Relaxed structures: CaO

Hydrostatic pressure was applied to CaO. The atoms and the lattice relaxed at each pressure.

CaO (Pm-3m), unstable to distortion according to a learned potential, relaxed in HSE06 (VASP):
{"group": "Pm-3m", "cell": {"a": 2.914}, "sites": [["Ca", "1a", 0, 0, 0], ["O", "1b", 0.5, 0.5, 0.5]]}

CaO (Pm-3m), unstable to distortion according to a learned potential, relaxed in AM05 (Quantum ESPRESSO):
{"group": "Pm-3m", "cell": {"a": 2.901}, "sites": [["Ca", "1a", 0, 0, 0], ["O", "1b", 0.5, 0.5, 0.5]]}

CaO (Pm-3m), unstable to distortion according to a learned potential, relaxed in SCAN+rVV10 (VASP):
{"group": "Pm-3m", "cell": {"a": 2.903}, "sites": [["Ca", "1a", 0, 0, 0], ["O", "1b", 0.5, 0.5, 0.5]]}

CaO (Pm-3m), at 2 GPa, relaxed in HSE06 (VASP):
{"group": "Pm-3m", "cell": {"a": 2.898}, "sites": [["Ca", "1a", 0, 0, 0], ["O", "1b", 0.5, 0.5, 0.5]]}

CaO (Pm-3m), at 2 GPa, relaxed in PBEsol (VASP):
{"group": "Pm-3m", "cell": {"a": 2.879}, "sites": [["Ca", "1a", 0, 0, 0], ["O", "1b", 0.5, 0.5, 0.5]]}

CaO (Pm-3m), at 2 GPa, relaxed in r2SCAN (VASP):
{"group": "Pm-3m", "cell": {"a": 2.896}, "sites": [["Ca", "1a", 0, 0, 0], ["O", "1b", 0.5, 0.5, 0.5]]}

CaO (Pm-3m), at 2 GPa, relaxed in AM05 (Quantum ESPRESSO):
{"group": "Pm-3m", "cell": {"a": 2.884}, "sites": [["Ca", "1a", 0, 0, 0], ["O", "1b", 0.5, 0.5, 0.5]]}

CaO (Pm-3m), at 2 GPa, relaxed in SCAN+rVV10 (VASP):
{"group": "Pm-3m", "cell": {"a": 2.886}, "sites": [["Ca", "1a", 0, 0, 0], ["O", "1b", 0.5, 0.5, 0.5]]}

CaO (Pm-3m), at 4 GPa, relaxed in HSE06 (VASP):
{"group": "Pm-3m", "cell": {"a": 2.884}, "sites": [["Ca", "1a", 0, 0, 0], ["O", "1b", 0.5, 0.5, 0.5]]}

CaO (Pm-3m), at 4 GPa, relaxed in PBEsol (VASP):
{"group": "Pm-3m", "cell": {"a": 2.864}, "sites": [["Ca", "1a", 0, 0, 0], ["O", "1b", 0.5, 0.5, 0.5]]}

CaO (Pm-3m), at 4 GPa, relaxed in r2SCAN (VASP):
{"group": "Pm-3m", "cell": {"a": 2.882}, "sites": [["Ca", "1a", 0, 0, 0], ["O", "1b", 0.5, 0.5, 0.5]]}

CaO (Pm-3m), at 4 GPa, relaxed in AM05 (Quantum ESPRESSO):
{"group": "Pm-3m", "cell": {"a": 2.869}, "sites": [["Ca", "1a", 0, 0, 0], ["O", "1b", 0.5, 0.5, 0.5]]}

CaO (Pm-3m), at 4 GPa, relaxed in SCAN+rVV10 (VASP):
{"group": "Pm-3m", "cell": {"a": 2.871}, "sites": [["Ca", "1a", 0, 0, 0], ["O", "1b", 0.5, 0.5, 0.5]]}

CaO (Pm-3m), at 6 GPa, relaxed in HSE06 (VASP):
{"group": "Pm-3m", "cell": {"a": 2.87}, "sites": [["Ca", "1a", 0, 0, 0], ["O", "1b", 0.5, 0.5, 0.5]]}

CaO (Pm-3m), at 6 GPa, relaxed in PBEsol (VASP):
{"group": "Pm-3m", "cell": {"a": 2.85}, "sites": [["Ca", "1a", 0, 0, 0], ["O", "1b", 0.5, 0.5, 0.5]]}

CaO (Pm-3m), at 6 GPa, relaxed in r2SCAN (VASP):
{"group": "Pm-3m", "cell": {"a": 2.869}, "sites": [["Ca", "1a", 0, 0, 0], ["O", "1b", 0.5, 0.5, 0.5]]}

CaO (Pm-3m), at 6 GPa, relaxed in AM05 (Quantum ESPRESSO):
{"group": "Pm-3m", "cell": {"a": 2.855}, "sites": [["Ca", "1a", 0, 0, 0], ["O", "1b", 0.5, 0.5, 0.5]]}

CaO (Pm-3m), at 6 GPa, relaxed in SCAN+rVV10 (VASP):
{"group": "Pm-3m", "cell": {"a": 2.858}, "sites": [["Ca", "1a", 0, 0, 0], ["O", "1b", 0.5, 0.5, 0.5]]}
